Relaxed surfaces of Rh2ZrSb2Sn (P-4m2)

Miller indices refer to the conventional cell with roughly a = 4.5 Å, c = 12.7 Å. A slab's termination, or an adsorbate's site, needn't be the most stable one. Unless it was free, the lattice is the bulk crystal's, which may come from another functional.

A (001) slab (8 Rh, 8 Sb, 4 Sn and 4 Zr atoms), relaxed in r2SCAN+rVV10:
24
Lattice="6.2903 0 0 0 6.2903 0 0 0 27.7878" pbc="T T F"
Rh 0 0 7.919
Sb 4.69 1.601 9.109
Sb 1.601 4.69 9.109
Sn 1.6 1.6 9.169
Sn 4.691 4.691 9.169
Rh 3.145 0 10.808
Rh 0 3.145 10.808
Zr 4.715 1.575 12.287
Zr 1.575 4.715 12.287
Sb 1.566 1.566 12.353
Sb 4.724 4.724 12.353
Rh 0 0 13.891
Rh 3.145 3.145 13.897
Sb 4.711 1.579 15.435
Sb 1.579 4.711 15.435
Zr 1.57 1.57 15.501
Zr 4.72 4.72 15.501
Rh 3.145 0 16.98
Rh 0 3.145 16.98
Sn 4.745 1.546 18.619
Sn 1.546 4.745 18.619
Sb 1.544 1.544 18.679
Sb 4.746 4.746 18.679
Rh 3.145 3.145 19.869

A (001) slab with H added as an adsorbate (1 H, 8 Rh, 8 Sb, 4 Sn and 4 Zr atoms), relaxed in r2SCAN+rVV10 with the first 17 atoms held:
25
Lattice="6.2903 0 0 0 6.2903 0 0 0 27.7878" pbc="T T F"
Rh 0 0 6.669
Sn 1.6 1.6 7.919
Sb 4.69 1.601 7.859
Sb 1.601 4.69 7.859
Sn 4.691 4.691 7.919
Rh 3.145 0 9.558
Rh 0 3.145 9.558
Zr 4.715 1.575 11.037
Zr 1.575 4.715 11.037
Sb 1.566 1.566 11.103
Sb 4.724 4.724 11.103
Rh 0 0 12.641
Rh 3.145 3.145 12.647
Sb 4.711 1.579 14.185
Sb 1.579 4.711 14.185
Zr 1.57 1.57 14.251
Zr 4.72 4.72 14.251
Rh 3.144 0.01 15.75
Rh 6.278 3.15 15.751
Sn 4.772 1.516 17.329
Sb 1.529 1.505 17.434
Sn 1.523 4.765 17.45
Sb 4.778 4.756 17.438
Rh 3.211 3.069 18.617
H 4.247 2.011 19.343

A (001) slab with H added as an adsorbate (1 H, 8 Rh, 8 Sb, 4 Sn and 4 Zr atoms), relaxed in r2SCAN+rVV10 with the first 17 atoms held:
25
Lattice="6.2903 0 0 0 6.2903 0 0 0 27.7878" pbc="T T F"
Rh 0 0 6.669
Sn 1.6 1.6 7.919
Sb 4.69 1.601 7.859
Sb 1.601 4.69 7.859
Sn 4.691 4.691 7.919
Rh 3.145 0 9.558
Rh 0 3.145 9.558
Zr 4.715 1.575 11.037
Zr 1.575 4.715 11.037
Sb 1.566 1.566 11.103
Sb 4.724 4.724 11.103
Rh 0 0 12.641
Rh 3.145 3.145 12.647
Sb 4.711 1.579 14.185
Sb 1.579 4.711 14.185
Zr 1.57 1.57 14.251
Zr 4.72 4.72 14.251
Rh 3.094 0.008 15.698
Rh 6.268 3.124 15.74
H 1.75 2.944 16.132
Sb 4.122 4.218 17.242
Sn 4.827 1.229 17.301
Sb 1.132 0.095 17.496
Rh 2.416 2.267 17.496
Sn 0.445 3.729 18.47
